Relaxed point defects in BaMn2Ru4O11 (P63mc)

Each is one defect in a periodic cell, named by the atoms that it adds and removes. Nearby atoms may have rearranged, and its site needn't be the most stable one. Unless it was free, the lattice is the bulk crystal's, which may come from another functional.

One O vacancy (Ba6Mn12O65Ru24, net moment 12 μB), relaxed in r2SCAN:
107
Lattice="-8.8092 -5.086 0 8.8092 -5.086 0 0 0 13.6565" pbc="T T T"
Ru -1.536 -7.668 0.032
Ru 1.536 -7.668 0.032
Ru -5.868 -5.02 0.006
Ru 0 -5.007 0.032
Ru 5.868 -5.02 0.006
Ru -4.46 -2.58 0.006
Ru -1.409 -2.572 0.006
Ru 1.409 -2.572 0.006
Ru 4.46 -2.58 0.006
O 0 -8.434 1.091
O -7.297 -5.955 1.078
O -4.445 -5.961 1.078
O -1.431 -5.955 1.091
O 1.431 -5.955 1.091
O 4.445 -5.961 1.078
O 7.297 -5.955 1.078
O -2.933 -3.342 1.078
O 2.933 -3.342 1.078
O -5.858 -3.399 1.235
O 0 -3.374 1.235
O 5.858 -3.399 1.235
Mn -2.938 -5.085 1.962
Mn 2.938 -5.085 1.962
Mn 0 -0.002 1.962
Ba 0 -6.781 3.303
Ba -2.936 -1.695 3.326
Ba 2.936 -1.695 3.326
O -2.94 -6.595 3.409
O 2.94 -6.595 3.409
O -7.5 -4.335 3.409
O -4.24 -4.333 3.405
O -1.631 -4.328 3.409
O 1.631 -4.328 3.409
O 4.24 -4.333 3.405
O 7.5 -4.335 3.409
O 0 -1.506 3.405
Mn -5.87 -3.392 3.676
Mn 0 -3.388 3.676
Mn 5.87 -3.392 3.676
Ru -2.945 -5.081 4.697
Ru 2.945 -5.081 4.697
Ru 0 -0.009 4.697
O 0 -8.406 5.659
O -4.438 -5.952 5.694
O -1.407 -5.969 5.659
O 1.407 -5.969 5.659
O 4.438 -5.952 5.694
O -2.937 -3.353 5.694
O 2.937 -3.353 5.694
O -1.5 -0.867 5.694
O 1.5 -0.867 5.694
O -5.844 -3.407 5.753
O 0 -3.358 5.753
O 5.844 -3.407 5.753
Ru -4.456 -7.596 6.847
Ru -1.345 -7.558 6.828
Ru 1.345 -7.558 6.828
Ru 4.456 -7.596 6.847
Ru 0 -5.229 6.828
Ru -5.875 -5.146 6.847
Ru 5.875 -5.146 6.847
Ru -1.522 -2.515 6.847
Ru 1.522 -2.515 6.847
O -1.475 -9.269 7.894
O 1.475 -9.269 7.894
O -2.891 -6.815 7.894
O 2.891 -6.815 7.894
O -1.417 -4.26 7.894
O 1.417 -4.26 7.894
O -4.445 -4.215 7.923
O 4.445 -4.215 7.923
O 0 -1.743 7.923
O -2.936 -1.695 8.072
O 2.936 -1.695 8.072
Mn 0 -10.158 8.785
Mn -2.925 -5.093 8.785
Mn 2.925 -5.093 8.785
Ba -2.934 -8.475 10.145
Ba 2.934 -8.475 10.145
Ba 0 -3.394 10.145
O 0 -8.635 10.228
O -4.223 -5.853 10.223
O -1.606 -5.854 10.228
O 1.606 -5.854 10.228
O 4.223 -5.853 10.223
O -7.502 -5.817 10.223
O 7.502 -5.817 10.223
O -2.916 -3.588 10.223
O 2.916 -3.588 10.223
Mn -2.936 -1.695 10.456
Mn 2.936 -1.695 10.456
Mn 0 -6.781 10.619
Ru 0 -10.162 11.52
Ru -2.928 -5.091 11.52
Ru 2.928 -5.091 11.52
O -1.503 -9.3 12.511
O 1.503 -9.3 12.511
O -2.933 -6.823 12.511
O 2.933 -6.823 12.511
O -4.433 -4.222 12.5
O -1.43 -4.22 12.511
O 1.43 -4.22 12.511
O 4.433 -4.222 12.5
O 0 -1.728 12.5
O 0 -6.781 12.628
O -2.936 -1.695 12.568
O 2.936 -1.695 12.568
